Relaxed surfaces of AlTe2Cs2I (I-4m2)

Miller indices refer to the conventional cell with roughly a = 4.3 Å, c = 25.5 Å. A slab's termination, or an adsorbate's site, needn't be the most stable one. Unless it was free, the lattice is the bulk crystal's, which may come from another functional.

A (112) slab (5 Al, 10 Cs, 5 I and 10 Te atoms), relaxed in r2SCAN:
30
Lattice="6.1748 0 0 0 13.0608 0 0 0 30.6495" pbc="T T F"
Te 5.026 1.771 8.19
Cs 1.875 4.007 8.289
I 4.637 6.697 8.903
Cs 1.466 8.96 9.466
Al 5.751 0.29 10.006
Te 4.464 11.182 10.578
Te 1.647 1.142 11.306
Cs 4.678 3.764 11.582
I 1.556 5.898 12.109
Al 3.022 12.287 12.527
Cs 4.606 8.072 12.757
Te 1.453 10.413 13.485
Te 4.611 0.445 14.251
Cs 1.541 2.831 14.782
I 4.632 5.071 15.325
Al 6.121 11.601 15.325
Cs 1.541 7.311 15.867
Te 4.611 9.697 16.398
Te 1.453 12.789 17.165
Cs 4.606 2.069 17.893
Al 3.022 10.915 18.122
I 1.556 4.243 18.54
Cs 4.678 6.377 19.067
Te 1.647 8.999 19.344
Te 4.464 12.02 20.071
Al 5.751 9.852 20.643
Cs 1.466 1.181 21.184
I 4.637 3.445 21.746
Cs 1.875 6.134 22.36
Te 5.026 8.37 22.46

A (114) slab (10 Al, 20 Cs, 10 I and 20 Te atoms), relaxed in r2SCAN with the first 22 atoms held:
60
Lattice="12.3497 0 0 3.0874 14.1131 0 0 0 30.2612" pbc="T T F"
Te 7.719 13.476 13.03
Te 13.893 13.476 13.03
Cs 4.631 7.17 13.396
Cs 10.806 7.17 13.396
Al 3.087 11.411 13.742
Al 9.262 11.411 13.742
Cs 1.544 1.539 14.089
Cs 7.719 1.539 14.089
Te 7.719 9.347 14.455
Te 13.893 9.347 14.455
I 4.631 3.68 15.131
I 10.806 3.68 15.131
Te 4.631 12.125 15.806
Te 10.806 12.125 15.806
Cs 1.544 5.82 16.172
Cs 7.719 5.82 16.172
Al 6.175 10.061 16.519
Al 12.35 10.061 16.519
Cs 4.631 0.189 16.866
Cs 10.806 0.189 16.866
Te 4.631 7.997 17.231
Te 10.806 7.997 17.231
Cs 1.598 4.087 8.301
Cs 7.766 4.125 8.322
Te 7.344 12.039 8.641
I 10.879 6.168 8.93
I 4.627 6.145 8.992
Te 13.641 12.283 8.964
Cs 7.73 8.669 10.001
Cs 13.787 8.641 10.173
Te 1.609 0.752 10.369
Te 7.871 1.044 10.424
Al 6.471 12.84 10.781
Al 11.931 12.872 10.85
Al 2.977 12.951 10.77
Cs 4.728 2.881 11.321
Cs 10.878 3.064 11.348
Te 4.482 10.884 11.573
Te 10.679 10.705 11.653
I 1.609 5.151 12.148
I 7.726 5.219 12.168
I 1.55 2.145 18.084
I 7.786 2.207 18.121
Te 13.768 10.764 18.606
Te 7.566 10.589 18.691
Cs 4.704 4.298 18.908
Cs 10.902 4.476 18.947
Al 2.676 8.599 19.404
Al 6.067 8.518 19.492
Al 9.558 8.634 19.482
Te 1.695 6.317 19.833
Te 7.787 6.605 19.897
Cs 4.509 12.836 20.107
Cs 10.831 12.798 20.244
I 4.651 1.156 21.266
I 10.851 1.246 21.331
Te 4.38 9.185 21.296
Te 10.43 9.44 21.62
Cs 7.739 3.221 21.931
Cs 1.62 3.279 21.979

A (1 1 10) slab (6 Al, 12 Cs, 6 I and 12 Te atoms), relaxed in r2SCAN with the first 12 atoms held:
36
Lattice="6.1748 0 0 0 19.9839 0 0 0 26.6085" pbc="T T F"
Te 1.544 11.56 12.111
Cs 1.544 7.638 12.202
I 1.544 3.741 12.324
Al 3.087 13.733 12.324
Cs 1.544 19.829 12.446
Te 1.544 15.906 12.537
Te 4.631 9.175 14.072
Cs 4.631 5.253 14.162
I 4.631 1.356 14.285
Al 0 11.348 14.285
Cs 4.631 17.444 14.407
Te 4.631 13.521 14.497
Te 1.285 16.369 8.161
I 1.556 8.855 8.263
Cs 1.477 12.643 8.256
Cs 1.611 5.009 8.461
Te 1.897 0.739 8.576
Al 2.635 18.392 8.994
Te 4.536 13.892 10.111
Cs 4.629 9.95 10.234
I 4.669 6.094 10.276
Cs 4.838 2.132 10.45
Al 6.108 16.004 10.396
Te 4.656 18.221 10.628
Te 1.569 6.86 15.98
Cs 1.751 2.965 16.159
Al 3.02 9.077 16.213
I 1.581 18.988 16.332
Cs 1.541 15.131 16.375
Te 1.449 11.189 16.497
Al 5.723 6.689 17.614
Te 4.985 4.359 18.033
Cs 4.699 0.089 18.147
I 4.643 16.226 18.345
Te 4.372 8.712 18.447
Cs 4.564 12.438 18.353

A (116) slab (5 Al, 10 Cs, 5 I and 10 Te atoms), relaxed in r2SCAN:
30
Lattice="6.1748 0 0 0 15.7112 0 0 0 29.1614" pbc="T T F"
Cs 1.722 3.938 8.056
I 4.774 5.879 8.969
Te 1.924 0.361 9.302
Te 1.23 11.822 10.003
Al 2.637 13.93 10.356
Cs 1.5 8.131 10.615
Cs 4.911 2.154 10.701
I 1.668 4.314 11.88
Te 4.627 14.216 11.995
Al 6.061 11.98 12.27
Te 4.456 9.905 12.394
Cs 4.668 6.181 13.237
Cs 1.603 0.545 13.349
Te 1.452 12.4 14.378
I 4.701 2.395 14.581
Al 3.006 10.251 14.581
Te 1.452 8.101 14.784
Cs 1.603 4.246 15.812
Cs 4.668 14.321 15.925
Te 4.456 10.597 16.768
Al 6.061 8.522 16.891
Te 4.627 6.286 17.166
I 1.668 0.476 17.282
Cs 4.911 2.637 18.461
Cs 1.5 12.37 18.546
Al 2.637 6.572 18.806
Te 1.23 8.679 19.159
Te 1.924 4.429 19.859
I 4.774 14.623 20.193
Cs 1.722 0.852 21.105

A (110) slab (10 Al, 20 Cs, 10 I and 20 Te atoms), relaxed in r2SCAN:
60
Lattice="6.1748 0 0 0 25.3812 0 0 0 31.8171" pbc="T T F"
I 4.631 6.345 7.729
Cs 1.797 3.712 7.759
Cs 1.29 8.978 7.759
Te 4.986 1.423 8.219
Te 4.277 11.268 8.219
Al 5.726 0.416 10.325
Al 3.536 12.274 10.325
Cs 1.654 16.591 10.884
I 4.631 19.036 10.865
Cs 1.434 21.48 10.884
Cs 4.656 4.156 11.015
Cs 4.606 8.534 11.015
I 1.544 6.345 11.06
Te 1.628 1.544 11.384
Te 1.46 11.146 11.384
Te 4.811 14.246 11.418
Te 4.452 23.826 11.418
Al 0.086 12.701 13.036
Al 3.001 25.37 13.036
I 1.544 19.036 14.13
Cs 1.529 4.038 14.339
I 4.631 6.345 14.345
Cs 1.558 8.653 14.339
Cs 4.672 16.755 14.282
Cs 4.59 21.317 14.282
Te 4.595 1.589 14.407
Te 4.668 11.102 14.407
Te 1.648 14.294 14.42
Te 1.439 23.778 14.42
Al 6.101 0 15.909
Al 3.162 12.691 15.909
Te 1.439 1.604 17.397
Te 1.648 11.087 17.397
Te 4.668 14.28 17.41
Te 4.595 23.792 17.41
Cs 4.59 4.064 17.535
Cs 4.672 8.627 17.535
Cs 1.558 16.729 17.478
I 4.631 19.036 17.472
Cs 1.529 21.343 17.478
I 1.544 6.345 17.688
Al 3.001 0.011 18.781
Al 0.086 12.68 18.781
Te 4.452 1.556 20.399
Te 4.811 11.135 20.399
Te 1.46 14.235 20.433
Te 1.628 23.837 20.433
Cs 4.606 16.847 20.802
I 1.544 19.036 20.758
Cs 4.656 21.225 20.802
Cs 1.434 3.901 20.933
Cs 1.654 8.79 20.933
I 4.631 6.345 20.952
Al 3.536 13.107 21.492
Al 5.726 24.965 21.492
Te 4.277 14.114 23.598
Te 4.986 23.958 23.598
Cs 1.29 16.403 24.058
I 4.631 19.036 24.088
Cs 1.797 21.669 24.058
